Relaxed structures: P31c Si3N4(10-10) on Ia-3 La2O3(110)

2 cells of Si3N4(10-10) on 1 of La2O3(110), with [1-213] along [1-1-1]; the film is strained by +3.5% and +1.0% in the plane and −1.4% along its normal. The learned potential PET-MAD placed the film on the substrate, for up to three pairs of terminations. DFT then relaxed up to 6 Å on each side of the interface, with the rest of the substrate held and the rest of the film rigid, and the same atoms of each slab alone.

The strained slab of P31c Si3N4(10-10) alone (96 N and 72 Si atoms), relaxed in r2SCAN+rVV10:
168
Lattice="9.8162 0 0 -3.2721 9.2548 0 0 0 33.6" pbc="T T F"
N 2.953 1.58 6.754
N 6.226 6.207 6.754
N 7.464 3.553 6.905
N 0.92 8.18 6.905
N 0.136 2.203 7.136
N 3.409 6.83 7.136
Si 3.339 0.168 7.436
Si 6.611 4.795 7.437
Si 1.689 2.321 7.477
Si 4.961 6.949 7.477
Si 8.665 2.929 7.847
Si 2.121 7.556 7.848
Si 6.297 1.2 8.976
N 7.85 1.836 9.019
N 2.201 2.993 9.016
N -0.376 4.177 9.034
Si -0.247 5.827 8.976
N 1.306 6.463 9.02
N 5.473 7.621 9.016
N 2.896 8.805 9.034
N 3.046 0.264 9.192
N 6.318 4.891 9.192
N 5.083 2.271 9.463
N -1.461 6.898 9.463
Si 3.358 1.898 9.701
Si 6.63 6.525 9.701
Si 0.93 3.573 10.053
Si 4.202 8.201 10.053
Si 5.89 3.644 10.291
Si -0.654 8.272 10.291
Si 8.338 1.845 10.678
Si 1.795 6.473 10.678
N 0.21 2.213 10.918
N 3.482 6.84 10.918
N 7.961 0.202 11.204
N 1.417 4.829 11.204
N 7.168 3.007 11.3
N 0.624 7.635 11.3
N 2.949 1.942 11.393
N 4.688 4.195 11.435
N 6.221 6.569 11.393
N -1.856 8.823 11.435
Si 1.388 1.267 11.8
Si 4.66 5.894 11.8
Si 3.876 2.985 12.404
Si -2.668 7.612 12.404
Si 7.937 0.087 12.944
Si 1.393 4.714 12.944
Si 6.792 2.89 12.985
Si 0.247 7.518 12.985
N 5.21 2.125 13.188
N -1.334 6.753 13.188
N 1.11 1.441 13.498
N 8.059 1.756 13.475
N 2.743 3.749 13.497
N -0.121 4.069 13.514
N 4.382 6.068 13.498
N 1.515 6.383 13.475
N 6.015 8.377 13.497
N 3.151 8.697 13.514
N 6.845 4.441 13.804
N 0.301 9.068 13.804
Si 5.156 0.576 14.008
Si -0.244 2.401 14.049
Si -1.388 5.203 14.008
Si 3.028 7.028 14.049
Si 2.227 0.649 14.593
Si 5.499 5.276 14.593
Si 3.011 3.559 15.199
Si 6.283 8.186 15.199
N 3.031 1.861 15.568
N 4.585 4.211 15.597
N 6.303 6.488 15.568
N -1.959 8.839 15.597
N 5.542 0.723 15.694
N -1.003 5.35 15.694
N -0.229 2.539 15.782
N 3.043 7.166 15.782
N 1.843 4.524 16.09
N 5.115 9.151 16.09
Si 0.131 4.169 16.326
Si 3.404 8.796 16.326
Si 4.228 1.278 16.704
Si 7.5 5.906 16.704
Si 9.133 1.276 16.899
Si 2.589 5.904 16.899
Si 5.04 4.171 17.279
Si -1.504 8.799 17.279
N 6.753 4.526 17.514
N 0.209 9.153 17.514
N 4.678 2.541 17.821
N -1.866 7.168 17.821
N 0.632 0.725 17.909
N 3.904 5.352 17.909
N 7.937 1.862 18.036
N -0.324 4.212 18.007
N 1.393 6.489 18.036
N 2.948 8.839 18.007
Si 7.919 3.56 18.406
Si 1.374 8.187 18.406
Si 7.135 0.65 19.011
Si 0.591 5.277 19.011
Si 0.247 0.576 19.595
Si 4.665 2.4 19.555
Si 3.519 5.204 19.595
Si -1.879 7.028 19.555
N 1.938 4.439 19.798
N 5.21 9.066 19.798
N 6.015 1.435 20.108
N 3.151 1.756 20.125
N 7.654 3.755 20.109
N 4.787 4.069 20.086
N -0.529 6.063 20.108
N 6.423 6.383 20.125
N 1.11 8.382 20.109
N -1.757 8.697 20.086
N 0.301 2.127 20.414
N 3.573 6.755 20.414
Si 1.884 2.89 20.619
Si 5.156 7.517 20.619
Si 3.028 0.087 20.66
Si 6.3 4.715 20.66
Si -1.045 2.963 21.204
Si 2.227 7.59 21.204
Si 6.285 1.25 21.797
Si -0.259 5.877 21.797
N 7.847 1.923 22.213
N -0.236 4.181 22.173
N 1.303 6.551 22.213
N 3.036 8.809 22.173
N 2.26 3.007 22.307
N 5.532 7.635 22.307
N 3.047 0.2 22.403
N 6.319 4.827 22.403
N 5.114 2.202 22.68
N -1.43 6.83 22.68
Si 3.431 1.841 22.924
Si 6.703 6.468 22.924
Si 0.969 3.638 23.307
Si 4.241 8.266 23.307
Si 5.833 3.558 23.54
Si -0.711 8.186 23.54
Si 8.258 1.882 23.899
Si 1.714 6.51 23.899
N 0.173 2.251 24.132
N 3.445 6.878 24.132
N 7.94 0.252 24.408
N 1.396 4.88 24.408
Si 1.392 1.189 24.599
N 2.941 1.833 24.584
N 7.107 2.989 24.578
N 4.528 4.168 24.563
Si 4.664 5.816 24.599
N 6.213 6.461 24.584
N 0.563 7.616 24.578
N -2.016 8.796 24.563
Si 3.751 2.922 25.769
Si 7.023 7.55 25.769
Si 6.601 2.331 26.131
Si 0.057 6.959 26.131
Si 8.24 0.165 26.159
Si 1.696 4.792 26.159
N 5.045 2.19 26.463
N -1.5 6.818 26.463
N 2.551 3.555 26.704
N 5.823 8.182 26.704
N 7.876 1.588 26.84
N 1.332 6.215 26.84
